Crystal record: KLiZnTe2 (P3m1)

KLiZnTe2 was derived from NaLiZnTe2 (P3m1; itself a constructed crystal) by replacing Na by K.

How was it computed?
We optimised the atoms and lattice with plane-wave r2SCAN in our DFT code, keeping the symmetry. We then ran the hybrid HSE06 (VASP) and mBJ+SOC (VASP) on the result. For comparison we relaxed it with PBEsol (our DFT code).

Computing times, on virtual CPUs of a shared AMD EPYC server
Method | k-points | One run
r2SCAN (our DFT code) | 6×6×3 | 31 s on 1 CPU
PBEsol (our DFT code) | 6×6×3 | 13 s on 1 CPU
MVS (VASP) | 6×6×3 | not given
mBJ+SOC (VASP) | 6×6×3 | not given
HSE06 (VASP) | 4×4×2 | not given
CAM-B3LYP (our DFT code) | 4×4×2 | 52 s on 1 CPU
One run is the wall time to compute the 5-atom cell from scratch, at fixed geometry with those k-points, plus any analysis of its bands, orbitals and charges, which differs between methods.

Where are the atoms?
The crystal is trigonal (P3m1). Its primitive cell in extended XYZ format, in Å:
5
Lattice="4.5256 0 0 -2.2628 3.9193 0 0 0 8.3013" pbc="T T T"
Li 0 2.613 2.855
K 0 0 8.183
Zn 2.263 1.306 4.74
Te 0 2.613 5.717
Te 2.263 1.306 2.132

Li has 4 Te at 2.71 to 2.86 Å; Zn has 4 Te at 2.61 to 2.79 Å.

What does the calculation predict?
Property | r2SCAN | HSE06 | PBEsol | mBJ+SOC
Band gap (eV) | 1.28 | 1.69 | 0.80 | 1.67
Formation energy (eV/atom) | −0.980 | n/a | −0.793 | n/a
Volume per atom (Å³) | 29.45 | n/a | 28.52 | n/a
Bulk modulus (GPa) | n/a | n/a | 26 | n/a
Harmonic-mean electron mass (m_e) | 0.164 | n/a | 0.128 | 0.229
Harmonic-mean hole mass (m_e) | 0.48 | n/a | 0.38 | 0.57

In r2SCAN the gap is direct; the valence edge is mainly Te p; the conduction edge is mainly Zn s and Te s. CAM-B3LYP typically makes a semiconductor's gap 2.5 eV too wide. The hybrid CAM-B3LYP in our DFT code disagrees on the band gap, giving 4.15 eV.

What is known of its stability?
At 0 K, r2SCAN finds no imaginary vibration at the zone centre.